Relaxed point defects in TiB2 (P6/mmm)

Each is one defect in a periodic cell, named by the atoms that it adds and removes. Nearby atoms may have rearranged, and its site needn't be the most stable one. Unless it was free, the lattice is the bulk crystal's, which may come from another functional.

Ag in place of one Ti atom (AgB54Ti26), relaxed in PBEsol:
81
Lattice="0 0 9.5538 -9.0522 0 3.1846 -4.5261 -7.8394 -3.1846" pbc="T T T"
B -6.049 -6.957 -1.525
B -4.522 -6.076 -1.525
Ag -13.575 -7.838 0.001
Ti -10.565 -7.838 -0.001
Ti -7.545 -7.838 0.009
Ti -9.061 -5.231 0.001
Ti -6.035 -5.219 0.01
Ti -4.512 -2.605 0.001
B -9.056 -6.966 1.596
B -6.037 -6.963 1.593
B -10.56 -6.094 1.602
B -7.549 -6.091 1.593
B -4.523 -6.089 1.593
B -10.558 -4.353 1.593
B -7.545 -4.348 1.591
B -4.523 -4.344 1.593
B -9.052 -3.481 1.585
B -6.035 -3.476 1.591
B -3.011 -3.476 1.596
B -6.031 -1.737 1.585
B -3.015 -1.737 1.602
B -4.523 -0.869 1.593
B -12.05 -6.957 1.659
B -1.523 -0.878 1.66
Ti -13.575 -7.838 3.229
Ti -10.552 -7.838 3.195
Ti -7.547 -7.838 3.177
Ti -12.064 -5.22 3.194
Ti -9.049 -5.211 3.186
Ti -6.034 -5.22 3.178
Ti -10.554 -2.605 3.184
Ti -7.544 -2.605 3.188
Ti -4.535 -2.605 3.186
B -6.048 -6.956 4.712
B -4.523 -6.076 4.712
B -12.061 -6.964 4.778
B -9.042 -6.966 4.776
B -10.55 -6.091 4.778
B -7.538 -6.094 4.77
B -7.54 -4.354 4.778
B -4.526 -4.355 4.77
B -10.554 -4.347 4.78
B -9.046 -3.481 4.786
B -6.032 -3.483 4.778
B -3.018 -3.488 4.776
B -9.048 -1.76 4.844
B -6.034 -1.742 4.786
B -3.022 -1.745 4.778
B -7.524 -0.879 4.844
B -4.53 -0.87 4.78
B -1.511 -0.873 4.778
Ti -13.575 -7.838 6.327
Ti -10.553 -7.838 6.362
Ti -7.532 -7.838 6.372
Ti -12.063 -5.219 6.361
Ti -9.038 -5.231 6.37
Ti -6.028 -5.231 6.368
Ti -10.561 -2.617 6.379
Ti -7.538 -2.616 6.378
Ti -4.523 -2.625 6.37
B -12.05 -6.958 7.896
B -1.522 -0.88 7.897
B -9.049 -6.967 7.963
B -10.558 -6.098 7.954
B -7.541 -6.098 7.971
B -10.561 -4.36 7.96
B -7.537 -4.36 7.965
B -4.52 -4.355 7.971
B -9.049 -3.492 7.963
B -6.028 -3.489 7.965
B -3.014 -3.482 7.963
B -9.049 -1.747 7.963
B -6.024 -1.745 7.963
B -3.012 -1.742 7.954
B -7.535 -0.873 7.963
B -4.516 -0.87 7.96
Ti -10.56 -2.616 9.547
Ti -7.537 -2.617 9.546
Ti -12.07 -5.231 9.557
B -9.05 -1.76 11.081
B -7.523 -0.878 11.081

Ag in place of one B atom (AgB53Ti27), relaxed in PBEsol:
81
Lattice="0 0 9.5538 -9.0522 0 3.1846 -4.5261 -7.8394 -3.1846" pbc="T T T"
B -6.24 -7.087 -1.592
Ag -4.523 -6.096 -1.591
Ti -6.119 -5.176 0.071
B -11.858 -7.087 1.594
B -9.024 -6.966 1.6
B -6.03 -6.969 1.592
B -10.512 -6.094 1.596
B -7.537 -6.098 1.604
B -4.523 -6.096 1.571
B -10.553 -4.351 1.593
B -4.526 -4.354 1.592
B -7.548 -4.35 1.607
B -9.05 -3.483 1.593
B -6.034 -3.476 1.602
B -3.019 -3.484 1.604
B -3.026 -1.762 1.6
B -6.035 -1.742 1.593
B -4.527 -0.871 1.593
B -1.527 -0.91 1.596
Ti -7.538 -7.836 3.186
Ti -4.523 -7.832 3.186
Ti -9.045 -5.222 3.189
Ti -6.027 -5.227 3.186
Ti -3.019 -5.228 3.186
Ti -10.555 -2.613 3.186
Ti -7.541 -2.617 3.182
Ti -4.523 -2.614 3.186
Ti -6.011 -0.013 3.175
Ti -3.035 -0.014 3.196
Ti -11.981 -5.173 3.256
B -12.066 -6.964 4.777
B -9.049 -6.963 4.778
B -6.033 -6.964 4.779
B -10.551 -6.097 4.787
B -7.547 -6.097 4.77
B -4.523 -6.096 4.8
B -4.52 -4.354 4.78
B -10.55 -4.348 4.792
B -7.548 -4.348 4.764
B -9.049 -3.481 4.778
B -6.027 -3.484 4.767
B -3.012 -3.476 4.77
B -6.02 -1.762 4.771
B -9.049 -1.745 4.778
B -3.011 -1.742 4.778
B -7.519 -0.91 4.776
B -4.52 -0.871 4.778
B -1.51 -0.874 4.787
Ti -6.118 -5.173 6.3
Ti -10.56 -7.836 6.37
Ti -9.054 -5.222 6.367
Ti -10.558 -2.617 6.374
Ti -7.544 -2.613 6.37
Ti -4.52 -2.586 6.36
Ti -9.048 -0.099 6.441
Ti -6.008 -0.008 6.381
B -10.55 -4.35 7.949
B -12.068 -6.969 7.964
B -9.074 -6.966 7.956
B -10.562 -6.098 7.952
B -7.586 -6.094 7.96
B -7.545 -4.351 7.963
B -4.523 -4.113 7.963
B -9.048 -3.483 7.963
B -6.056 -3.444 7.965
B -2.99 -3.444 7.96
B -9.048 -1.749 7.977
B -6.044 -1.719 7.969
B -3.002 -1.719 7.956
B -7.54 -0.864 7.973
B -4.523 -0.866 7.962
B -1.506 -0.865 7.952
Ti -11.979 -5.176 9.485
Ti -3.038 -0.009 9.544
Ti -9.049 -5.221 9.555
Ti -10.553 -2.609 9.551
Ti -7.545 -2.609 9.558
Ti -4.526 -2.586 9.565
B -9.05 -1.749 11.133
B -7.535 -0.874 11.139
Ti -9.051 -0.099 12.669
